Relaxed surfaces of Ni21Sn2B20 (I4/mmm)

Miller indices refer to the conventional cell with roughly a = 7.2 Å, c = 14.4 Å. A slab's termination, or an adsorbate's site, needn't be the most stable one. Unless it was free, the lattice is the bulk crystal's, which may come from another functional.

A (001) slab (40 B, 42 Ni and 4 Sn atoms), relaxed in r2SCAN with the first 43 atoms held:
86
Lattice="7.2169 0 0 0 7.2169 0 0 0 28.0546" pbc="T T F"
Sn 0 0 5.693
Ni 3.608 0 6.795
Ni 0 3.608 6.795
Sn 3.608 3.608 6.905
Ni 1.637 1.637 6.953
Ni 5.58 1.637 6.953
Ni 1.637 5.58 6.953
Ni 5.58 5.58 6.953
B 2.201 0 8.131
B 5.016 0 8.131
B 0 2.201 8.131
B 0 5.016 8.131
Ni 0 0 8.437
B 1.479 1.479 8.891
Ni 3.608 1.533 8.877
B 5.738 1.479 8.891
Ni 1.533 3.608 8.877
Ni 5.684 3.608 8.877
B 1.479 5.738 8.891
Ni 3.608 5.684 8.877
B 5.738 5.738 8.891
Ni 1.863 0 10.345
Ni 5.354 0 10.345
Ni 0 1.863 10.345
B 2.137 2.137 10.345
B 5.08 2.137 10.345
Ni 3.608 3.608 10.345
B 2.137 5.08 10.345
B 5.08 5.08 10.345
Ni 0 5.354 10.345
Ni 3.608 1.398 11.755
B 1.478 1.478 11.84
B 5.739 1.478 11.84
Ni 1.398 3.608 11.755
Ni 5.819 3.608 11.755
B 1.478 5.739 11.84
B 5.739 5.739 11.84
Ni 3.608 5.819 11.755
Ni 0 0 12.295
B 2.176 0 12.524
B 5.041 0 12.524
B 0 2.176 12.524
B 0 5.041 12.524
Sn 3.608 3.608 13.013
Ni 3.608 0 13.915
Ni 1.804 1.804 13.909
Ni 5.413 1.804 13.909
Ni 0 3.608 13.915
Ni 1.804 5.413 13.909
Ni 5.413 5.413 13.909
Sn 0 0 14.822
B 3.608 1.436 15.29
B 1.436 3.608 15.29
B 5.781 3.608 15.29
B 3.608 5.781 15.29
Ni 3.608 3.608 15.5
B 2.114 2.114 15.978
B 5.103 2.114 15.978
B 2.114 5.103 15.978
B 5.103 5.103 15.978
Ni 2.216 0 16.089
Ni 5.001 0 16.089
Ni 0 2.216 16.089
Ni 0 5.001 16.089
Ni 3.608 1.796 17.402
Ni 1.796 3.608 17.402
Ni 5.421 3.608 17.402
Ni 3.608 5.421 17.402
Ni 0 0 17.452
B 1.466 1.466 17.536
B 5.751 1.466 17.536
B 1.466 5.751 17.536
B 5.751 5.751 17.536
Ni 2.232 0 18.827
Ni 4.985 0 18.827
Ni 0 2.232 18.827
Ni 0 4.985 18.827
B 2.091 2.091 19.158
B 5.126 2.091 19.158
B 2.091 5.126 19.158
B 5.126 5.126 19.158
B 3.608 1.394 19.463
B 1.394 3.608 19.463
Ni 3.608 3.608 19.455
B 5.823 3.608 19.463
B 3.608 5.823 19.463

A (001) slab with H added as an adsorbate (40 B, 1 H, 42 Ni and 4 Sn atoms), relaxed in r2SCAN with the first 43 atoms held:
87
Lattice="7.2169 0 0 0 7.2169 0 0 0 28.0546" pbc="T T F"
B 3.608 1.392 6.083
B 1.392 3.608 6.083
Ni 3.608 3.608 6.091
B 5.825 3.608 6.083
B 3.608 5.825 6.083
B 2.091 2.091 6.392
B 5.126 2.091 6.392
B 2.091 5.126 6.392
B 5.126 5.126 6.392
Ni 2.228 0 6.724
Ni 4.989 0 6.724
Ni 0 2.228 6.724
Ni 0 4.989 6.724
B 1.465 1.465 8.019
B 5.752 1.465 8.019
B 1.465 5.752 8.019
B 5.752 5.752 8.019
Ni 0 0 8.107
Ni 3.608 1.789 8.139
Ni 1.789 3.608 8.139
Ni 5.428 3.608 8.139
Ni 3.608 5.428 8.139
Ni 2.211 0 9.48
Ni 5.006 0 9.48
Ni 0 2.211 9.48
Ni 0 5.006 9.48
B 2.13 2.13 9.565
B 5.086 2.13 9.565
B 2.13 5.086 9.565
B 5.086 5.086 9.565
Ni 3.608 3.608 10.02
B 3.608 1.432 10.249
B 1.432 3.608 10.249
B 5.785 3.608 10.249
B 3.608 5.785 10.249
Sn 0 0 10.755
Ni 3.608 0 11.64
Ni 1.804 1.804 11.64
Ni 5.413 1.804 11.64
Ni 0 3.608 11.64
Ni 1.804 5.413 11.64
Ni 5.413 5.413 11.64
Sn 3.608 3.608 12.524
B 0 2.17 13.028
B 7.215 5.042 13.031
B 2.173 7.214 13.029
B 5.045 7.216 13.032
Ni 7.216 7.214 13.269
B 1.481 1.478 13.715
B 5.736 1.479 13.721
B 1.481 5.732 13.714
B 5.736 5.736 13.72
Ni 3.611 1.387 13.793
Ni 1.387 3.604 13.793
Ni 5.829 3.605 13.793
Ni 3.612 5.827 13.796
Ni 3.602 3.605 15.119
Ni 1.889 -0.001 15.208
Ni 5.329 0.003 15.225
Ni 0.005 1.887 15.213
B 2.168 2.16 15.205
B 5.058 2.157 15.212
B 2.159 5.051 15.2
B 5.055 5.053 15.204
Ni 7.215 5.322 15.215
B 1.49 1.467 16.646
B 1.475 5.729 16.637
B 5.738 5.738 16.65
B 5.734 1.483 16.667
Ni 3.611 1.564 16.69
Ni 1.521 3.589 16.69
Ni 5.673 3.604 16.667
Ni 3.608 5.672 16.667
Ni 0.011 7.201 17.126
B 5.031 0.014 17.422
B 0.011 2.209 17.378
B 7.206 5.01 17.423
B 2.214 7.202 17.399
Ni 1.599 1.573 18.595
Sn 3.562 3.535 18.637
Ni 1.706 5.507 18.551
Ni 5.513 5.551 18.574
Ni 3.608 0.005 18.745
Ni 5.75 1.571 18.669
Ni 7.198 3.582 18.785
H 6.24 2.655 19.746
Sn 0.052 6.996 19.867

A (001) slab with H added as an adsorbate (40 B, 1 H, 42 Ni and 4 Sn atoms), relaxed in r2SCAN with the first 43 atoms held:
87
Lattice="7.2169 0 0 0 7.2169 0 0 0 28.0546" pbc="T T F"
B 3.608 1.392 6.083
B 1.392 3.608 6.083
Ni 3.608 3.608 6.091
B 5.825 3.608 6.083
B 3.608 5.825 6.083
B 2.091 2.091 6.392
B 5.126 2.091 6.392
B 2.091 5.126 6.392
B 5.126 5.126 6.392
Ni 2.228 0 6.724
Ni 4.989 0 6.724
Ni 0 2.228 6.724
Ni 0 4.989 6.724
B 1.465 1.465 8.019
B 5.752 1.465 8.019
B 1.465 5.752 8.019
B 5.752 5.752 8.019
Ni 0 0 8.107
Ni 3.608 1.789 8.139
Ni 1.789 3.608 8.139
Ni 5.428 3.608 8.139
Ni 3.608 5.428 8.139
Ni 2.211 0 9.48
Ni 5.006 0 9.48
Ni 0 2.211 9.48
Ni 0 5.006 9.48
B 2.13 2.13 9.565
B 5.086 2.13 9.565
B 2.13 5.086 9.565
B 5.086 5.086 9.565
Ni 3.608 3.608 10.02
B 3.608 1.432 10.249
B 1.432 3.608 10.249
B 5.785 3.608 10.249
B 3.608 5.785 10.249
Sn 0 0 10.755
Ni 3.608 0 11.64
Ni 1.804 1.804 11.64
Ni 5.413 1.804 11.64
Ni 0 3.608 11.64
Ni 1.804 5.413 11.64
Ni 5.413 5.413 11.64
Sn 3.608 3.608 12.524
B 2.173 0.001 13.032
B 5.044 0.001 13.032
B 0 2.172 13.026
B 0 5.044 13.028
Ni 0 0.001 13.266
B 1.481 1.482 13.719
B 5.736 1.482 13.719
B 1.48 5.737 13.716
B 5.737 5.737 13.716
Ni 3.608 1.388 13.794
Ni 1.389 3.606 13.792
Ni 5.828 3.606 13.792
Ni 3.608 5.829 13.799
Ni 3.608 3.608 15.118
Ni 1.881 0.006 15.213
Ni 5.336 0.006 15.213
Ni 0 1.888 15.209
B 2.16 2.16 15.212
B 5.057 2.16 15.212
B 2.159 5.053 15.2
B 5.058 5.053 15.2
Ni 0 5.321 15.207
B 1.483 5.73 16.646
Ni 3.608 5.709 16.638
B 5.734 5.73 16.646
B 1.494 1.481 16.682
Ni 3.608 1.543 16.651
B 5.723 1.481 16.682
Ni 1.533 3.593 16.67
Ni 5.684 3.593 16.67
Ni 0 7.168 17.093
B 0 2.235 17.322
B 2.186 0.01 17.42
B 5.031 0.01 17.42
B 0 5.025 17.419
Ni 1.833 5.487 18.547
Ni 5.384 5.487 18.547
Ni 3.608 0.089 18.738
Ni 1.338 1.475 18.699
Ni 5.879 1.475 18.699
Sn 3.608 3.384 18.656
Ni 0 3.603 18.747
H 0 2.195 19.681
Sn 0 6.66 19.858

A (001) slab with H added as an adsorbate (40 B, 1 H, 42 Ni and 4 Sn atoms), relaxed in r2SCAN with the first 43 atoms held:
87
Lattice="7.2169 0 0 0 7.2169 0 0 0 28.0546" pbc="T T F"
Sn 0 0 5.693
Ni 3.608 0 6.795
Ni 0 3.608 6.795
Sn 3.608 3.608 6.905
Ni 1.637 1.637 6.953
Ni 5.58 1.637 6.953
Ni 1.637 5.58 6.953
Ni 5.58 5.58 6.953
B 2.201 0 8.131
B 5.016 0 8.131
B 0 2.201 8.131
B 0 5.016 8.131
Ni 0 0 8.437
B 1.479 1.479 8.891
Ni 3.608 1.533 8.877
B 5.738 1.479 8.891
Ni 1.533 3.608 8.877
Ni 5.684 3.608 8.877
B 1.479 5.738 8.891
Ni 3.608 5.684 8.877
B 5.738 5.738 8.891
Ni 1.863 0 10.345
Ni 5.354 0 10.345
Ni 0 1.863 10.345
B 2.137 2.137 10.345
B 5.08 2.137 10.345
Ni 3.608 3.608 10.345
B 2.137 5.08 10.345
B 5.08 5.08 10.345
Ni 0 5.354 10.345
Ni 3.608 1.398 11.755
B 1.478 1.478 11.84
B 5.739 1.478 11.84
Ni 1.398 3.608 11.755
Ni 5.819 3.608 11.755
B 1.478 5.739 11.84
B 5.739 5.739 11.84
Ni 3.608 5.819 11.755
Ni 0 0 12.295
B 2.176 0 12.524
B 5.041 0 12.524
B 0 2.176 12.524
B 0 5.041 12.524
Sn 3.612 3.608 13.011
Ni 3.611 0 13.911
Ni 1.809 1.811 13.905
Ni 5.412 1.807 13.918
Ni 7.215 3.608 13.916
Ni 1.809 5.406 13.905
Ni 5.412 5.41 13.918
Sn 0.014 0 14.811
B 3.623 1.437 15.287
B 1.443 3.608 15.279
B 5.794 3.608 15.322
B 3.623 5.779 15.287
Ni 3.63 3.608 15.498
B 2.125 2.113 15.965
B 5.113 2.12 15.995
B 2.125 5.103 15.965
B 5.113 5.097 15.995
Ni 2.23 0 16.081
Ni 5.02 0 16.076
Ni 0.006 2.213 16.081
Ni 0.006 5.003 16.081
Ni 0.011 0 17.443
Ni 3.617 1.792 17.396
Ni 1.815 3.608 17.376
Ni 3.617 5.425 17.396
B 1.476 1.462 17.518
B 5.752 1.46 17.536
Ni 5.471 3.608 17.472
B 1.476 5.755 17.518
B 5.752 5.757 17.536
Ni 2.226 0 18.817
Ni 4.977 0 18.842
Ni 0.008 2.201 18.802
Ni 0.008 5.016 18.802
B 2.083 2.09 19.143
B 5.107 2.112 19.108
B 2.083 5.127 19.143
B 5.107 5.105 19.108
B 1.363 3.608 19.418
Ni 3.546 3.608 19.425
B 3.605 1.416 19.456
B 3.605 5.801 19.456
B 5.825 3.608 19.754
H 5.987 3.608 20.942

A (001) slab with S added as an adsorbate (40 B, 42 Ni, 1 S and 4 Sn atoms), relaxed in r2SCAN with the first 43 atoms held:
87
Lattice="7.2169 0 0 0 7.2169 0 0 0 28.0546" pbc="T T F"
B 3.608 1.392 6.083
B 1.392 3.608 6.083
Ni 3.608 3.608 6.091
B 5.825 3.608 6.083
B 3.608 5.825 6.083
B 2.091 2.091 6.392
B 5.126 2.091 6.392
B 2.091 5.126 6.392
B 5.126 5.126 6.392
Ni 2.228 0 6.724
Ni 4.989 0 6.724
Ni 0 2.228 6.724
Ni 0 4.989 6.724
B 1.465 1.465 8.019
B 5.752 1.465 8.019
B 1.465 5.752 8.019
B 5.752 5.752 8.019
Ni 0 0 8.107
Ni 3.608 1.789 8.139
Ni 1.789 3.608 8.139
Ni 5.428 3.608 8.139
Ni 3.608 5.428 8.139
Ni 2.211 0 9.48
Ni 5.006 0 9.48
Ni 0 2.211 9.48
Ni 0 5.006 9.48
B 2.13 2.13 9.565
B 5.086 2.13 9.565
B 2.13 5.086 9.565
B 5.086 5.086 9.565
Ni 3.608 3.608 10.02
B 3.608 1.432 10.249
B 1.432 3.608 10.249
B 5.785 3.608 10.249
B 3.608 5.785 10.249
Sn 0 0 10.755
Ni 3.608 0 11.64
Ni 1.804 1.804 11.64
Ni 5.413 1.804 11.64
Ni 0 3.608 11.64
Ni 1.804 5.413 11.64
Ni 5.413 5.413 11.64
Sn 3.608 3.608 12.524
B 2.173 0.004 13.029
B 5.044 0.004 13.029
B 0 2.173 13.034
B 0 5.044 13.025
Ni 0 0.002 13.265
B 1.482 1.481 13.725
B 5.735 1.481 13.725
B 1.482 5.741 13.711
B 5.735 5.741 13.711
Ni 3.608 1.388 13.792
Ni 1.389 3.604 13.793
Ni 5.828 3.604 13.793
Ni 3.608 5.827 13.795
Ni 3.608 3.6 15.128
Ni 1.89 0.008 15.225
Ni 5.327 0.008 15.225
Ni 0 1.876 15.217
B 2.164 2.147 15.224
B 5.053 2.147 15.224
B 2.157 5.055 15.191
B 5.059 5.055 15.191
Ni 0 5.337 15.193
Ni 1.51 3.606 16.65
Ni 5.707 3.606 16.65
B 1.478 5.737 16.634
Ni 3.608 5.684 16.635
B 5.739 5.737 16.634
B 1.497 1.48 16.695
B 5.72 1.48 16.695
Ni 3.608 1.552 16.699
Ni 0 7.158 17.157
B 0 2.205 17.332
B 2.198 0 17.412
B 5.019 0 17.412
B 0 4.993 17.379
Ni 1.765 5.483 18.538
Ni 5.452 5.483 18.538
Sn 3.608 3.517 18.563
Ni 1.406 1.457 18.714
Ni 5.811 1.457 18.714
Ni 3.608 7.21 18.74
Ni 0 3.583 18.756
Sn 0 6.663 19.974
S 0 2.1 20.381

A (001) slab with S added as an adsorbate (40 B, 42 Ni, 1 S and 4 Sn atoms), relaxed in r2SCAN with the first 43 atoms held:
87
Lattice="7.2169 0 0 0 7.2169 0 0 0 28.0546" pbc="T T F"
B 3.608 1.392 6.083
B 1.392 3.608 6.083
Ni 3.608 3.608 6.091
B 5.825 3.608 6.083
B 3.608 5.825 6.083
B 2.091 2.091 6.392
B 5.126 2.091 6.392
B 2.091 5.126 6.392
B 5.126 5.126 6.392
Ni 2.228 0 6.724
Ni 4.989 0 6.724
Ni 0 2.228 6.724
Ni 0 4.989 6.724
B 1.465 1.465 8.019
B 5.752 1.465 8.019
B 1.465 5.752 8.019
B 5.752 5.752 8.019
Ni 0 0 8.107
Ni 3.608 1.789 8.139
Ni 1.789 3.608 8.139
Ni 5.428 3.608 8.139
Ni 3.608 5.428 8.139
Ni 2.211 0 9.48
Ni 5.006 0 9.48
Ni 0 2.211 9.48
Ni 0 5.006 9.48
B 2.13 2.13 9.565
B 5.086 2.13 9.565
B 2.13 5.086 9.565
B 5.086 5.086 9.565
Ni 3.608 3.608 10.02
B 3.608 1.432 10.249
B 1.432 3.608 10.249
B 5.785 3.608 10.249
B 3.608 5.785 10.249
Sn 0 0 10.755
Ni 3.608 0 11.64
Ni 1.804 1.804 11.64
Ni 5.413 1.804 11.64
Ni 0 3.608 11.64
Ni 1.804 5.413 11.64
Ni 5.413 5.413 11.64
Sn 3.608 3.608 12.524
B 2.174 0 13.034
B 5.045 0 13.018
B 0.008 2.173 13.034
B 0.008 5.044 13.034
Ni 0.005 0 13.263
B 1.487 1.477 13.728
B 5.738 1.478 13.712
B 1.487 5.74 13.728
B 5.738 5.739 13.712
Ni 3.605 1.388 13.789
Ni 1.391 3.608 13.803
Ni 5.832 3.608 13.794
Ni 3.605 5.829 13.789
Ni 3.621 3.608 15.127
Ni 1.898 0 15.248
Ni 5.311 0 15.21
Ni 0.004 1.86 15.208
B 2.171 2.153 15.221
B 5.049 2.151 15.196
B 2.171 5.064 15.221
B 5.049 5.065 15.196
Ni 0.004 5.357 15.208
B 5.729 1.469 16.635
Ni 1.503 3.608 16.621
Ni 5.746 3.608 16.623
B 5.729 5.748 16.635
B 1.502 1.476 16.681
Ni 3.625 1.577 16.717
Ni 3.625 5.64 16.717
B 1.502 5.741 16.681
Ni 0.005 0 17.176
B 4.949 0 17.384
B 7.208 2.189 17.354
B 7.208 5.028 17.354
B 2.168 0 17.468
Ni 5.627 1.51 18.599
Ni 5.627 5.707 18.599
Ni 1.597 1.763 18.654
Ni 7.109 3.608 18.739
Ni 1.597 5.454 18.654
Ni 3.569 0 18.771
Sn 4.106 3.608 18.827
Sn 0.109 0 19.903
S 1.628 3.608 19.992

A (001) slab (40 B, 42 Ni and 4 Sn atoms), relaxed in r2SCAN with the first 43 atoms held:
86
Lattice="7.2169 0 0 0 7.2169 0 0 0 28.0546" pbc="T T F"
B 3.608 1.392 6.083
B 1.392 3.608 6.083
Ni 3.608 3.608 6.091
B 5.825 3.608 6.083
B 3.608 5.825 6.083
B 2.091 2.091 6.392
B 5.126 2.091 6.392
B 2.091 5.126 6.392
B 5.126 5.126 6.392
Ni 2.228 0 6.724
Ni 4.989 0 6.724
Ni 0 2.228 6.724
Ni 0 4.989 6.724
B 1.465 1.465 8.019
B 5.752 1.465 8.019
B 1.465 5.752 8.019
B 5.752 5.752 8.019
Ni 0 0 8.107
Ni 3.608 1.789 8.139
Ni 1.789 3.608 8.139
Ni 5.428 3.608 8.139
Ni 3.608 5.428 8.139
Ni 2.211 0 9.48
Ni 5.006 0 9.48
Ni 0 2.211 9.48
Ni 0 5.006 9.48
B 2.13 2.13 9.565
B 5.086 2.13 9.565
B 2.13 5.086 9.565
B 5.086 5.086 9.565
Ni 3.608 3.608 10.02
B 3.608 1.432 10.249
B 1.432 3.608 10.249
B 5.785 3.608 10.249
B 3.608 5.785 10.249
Sn 0 0 10.755
Ni 3.608 0 11.64
Ni 1.804 1.804 11.64
Ni 5.413 1.804 11.64
Ni 0 3.608 11.64
Ni 1.804 5.413 11.64
Ni 5.413 5.413 11.64
Sn 3.608 3.608 12.524
B 2.172 0 13.031
B 5.045 0 13.031
B 0 2.172 13.03
B 0 5.045 13.031
Ni 0 0 13.271
B 1.481 1.481 13.719
B 5.736 1.481 13.719
B 1.481 5.736 13.719
B 5.736 5.736 13.719
Ni 3.608 1.387 13.794
Ni 1.387 3.608 13.795
Ni 5.83 3.608 13.795
Ni 3.608 5.83 13.795
Ni 3.608 3.608 15.108
Ni 1.893 0.001 15.22
Ni 5.324 0.001 15.22
Ni 0 1.893 15.22
B 2.164 2.164 15.204
B 5.053 2.164 15.204
B 2.164 5.053 15.204
B 5.053 5.053 15.204
Ni 0 5.324 15.22
B 1.483 1.483 16.649
B 5.733 1.483 16.649
B 1.483 5.734 16.649
B 5.734 5.734 16.649
Ni 3.608 1.567 16.684
Ni 1.565 3.608 16.684
Ni 5.652 3.608 16.684
Ni 3.608 5.652 16.684
Ni 0 0 17.095
B 2.202 0 17.412
B 5.015 0 17.412
B 0 2.203 17.41
B 0 5.015 17.413
Ni 1.636 1.638 18.589
Ni 5.581 1.638 18.589
Ni 1.642 5.577 18.588
Ni 5.575 5.577 18.588
Ni 3.608 0.001 18.748
Ni 0 3.608 18.748
Sn 3.608 3.604 18.677
Sn 0 7.21 19.841
